Relaxed structures: P63/mmc Li3As(0001) on Fm-3m GeTe(111)

2 cells of Li3As(0001) on 2 of GeTe(111), with [11-20] along [10-1]; the film is strained by −3.2% and −3.2% in the plane and −0.1% along its normal. The learned potential PET-MAD placed the film on the substrate, for up to three pairs of terminations. DFT then relaxed up to 6 Å on each side of the interface, with the rest of the substrate held and the rest of the film rigid, and the same atoms of each slab alone.

The interface (12 As, 14 Ge, 36 Li and 14 Te atoms), relaxed in r2SCAN+rVV10:
76
Lattice="4.2036 0 0 0 7.2808 0 0 0 60.48" pbc="T T F"
Ge 2.116 6.057 7.065
Te 0.015 4.823 8.437
Te 2.106 1.146 8.456
Ge 0.008 0.042 9.99
Ge 2.106 3.708 10.508
Te 0.004 2.41 11.973
Te 2.103 6.015 12.058
Ge 2.102 1.214 13.74
Ge 0 4.854 13.74
Te 0 0 15.456
Te 2.102 3.64 15.456
Ge 0 2.427 17.172
Ge 2.102 6.067 17.172
Te 2.102 1.214 18.888
Te 0 4.854 18.888
Ge 0 0 20.604
Ge 2.102 3.64 20.604
Te 0 2.427 22.32
Te 2.102 6.067 22.32
Ge 2.102 1.214 24.036
Ge 0 4.854 24.036
Te 4.175 0.06 25.728
Te 2.101 3.657 25.759
Ge 2.209 5.977 27.367
Ge 0.018 2.447 27.51
Te 4.195 4.971 29.103
Te 2.177 1.225 29.267
Ge 2.262 3.566 30.631
Li 2.574 6.372 31.243
Li 0.277 1.501 31.43
Li 0.553 4.392 32.554
As 2.707 3.067 33.047
As 0.515 6.78 32.983
Li 2.616 0.66 33.345
Li 2.655 5.479 34.087
Li 0.567 1.952 34.185
Li 0.551 6.742 35.544
Li 2.675 3.151 35.63
Li 2.667 0.708 36.828
As 0.565 1.919 36.828
Li 0.565 4.348 36.828
As 2.667 5.559 36.828
Li 2.666 3.134 38.103
Li 0.564 6.775 38.103
Li 0.564 1.92 39.422
Li 2.666 5.561 39.422
Li 2.667 0.708 40.697
As 2.667 3.137 40.698
Li 0.565 4.348 40.697
As 0.565 6.777 40.698
Li 0.566 1.921 41.972
Li 2.668 5.561 41.972
Li 2.667 3.135 43.294
Li 0.566 6.775 43.294
Li 2.667 0.708 44.567
As 0.565 1.919 44.567
Li 0.565 4.348 44.567
As 2.667 5.559 44.567
Li 2.666 3.134 45.842
Li 0.564 6.775 45.842
Li 0.564 1.92 47.162
Li 2.666 5.561 47.162
Li 2.667 0.708 48.436
As 2.667 3.137 48.437
Li 0.565 4.348 48.436
As 0.565 6.777 48.437
Li 0.564 1.92 49.706
Li 2.666 5.561 49.706
Li 2.667 3.132 50.993
Li 0.565 6.772 50.993
Li 2.668 0.705 52.198
Li 0.567 4.345 52.198
As 0.566 1.915 52.317
As 2.667 5.556 52.317
Li 2.667 3.131 53.475
Li 0.566 6.772 53.475

The strained slab of P63/mmc Li3As(0001) alone (12 As and 36 Li atoms), relaxed in r2SCAN+rVV10:
48
Lattice="4.2036 0 0 0 7.2808 0 0 0 35.84" pbc="T T F"
Li 0.564 1.937 7.052
Li 2.666 5.578 7.052
As 2.665 3.148 8.201
As 0.563 6.788 8.201
Li 2.665 0.723 8.318
Li 0.564 4.364 8.317
Li 0.562 1.939 9.532
Li 2.664 5.579 9.532
Li 2.663 3.152 10.838
Li 0.562 6.794 10.837
Li 2.662 0.73 12.117
As 0.56 1.941 12.117
Li 0.56 4.37 12.117
As 2.662 5.582 12.117
Li 2.661 3.157 13.392
Li 0.559 6.797 13.392
Li 0.559 1.943 14.711
Li 2.661 5.583 14.711
Li 2.661 0.73 15.986
As 2.662 3.159 15.987
Li 0.56 4.371 15.986
As 0.56 6.8 15.987
Li 0.561 1.943 17.26
Li 2.663 5.583 17.26
Li 2.662 3.158 18.583
Li 0.56 6.798 18.583
Li 2.662 0.73 19.856
As 0.56 1.941 19.856
Li 0.56 4.37 19.856
As 2.662 5.582 19.856
Li 2.661 3.157 21.131
Li 0.559 6.797 21.131
Li 0.559 1.943 22.45
Li 2.661 5.583 22.45
Li 2.661 0.73 23.725
As 2.662 3.159 23.726
Li 0.56 4.371 23.725
As 0.56 6.8 23.726
Li 0.559 1.943 24.995
Li 2.66 5.583 24.995
Li 2.662 3.155 26.282
Li 0.56 6.795 26.282
Li 2.663 0.727 27.486
Li 0.561 4.368 27.486
As 0.56 1.938 27.606
As 2.662 5.578 27.606
Li 2.662 3.154 28.763
Li 0.56 6.794 28.763
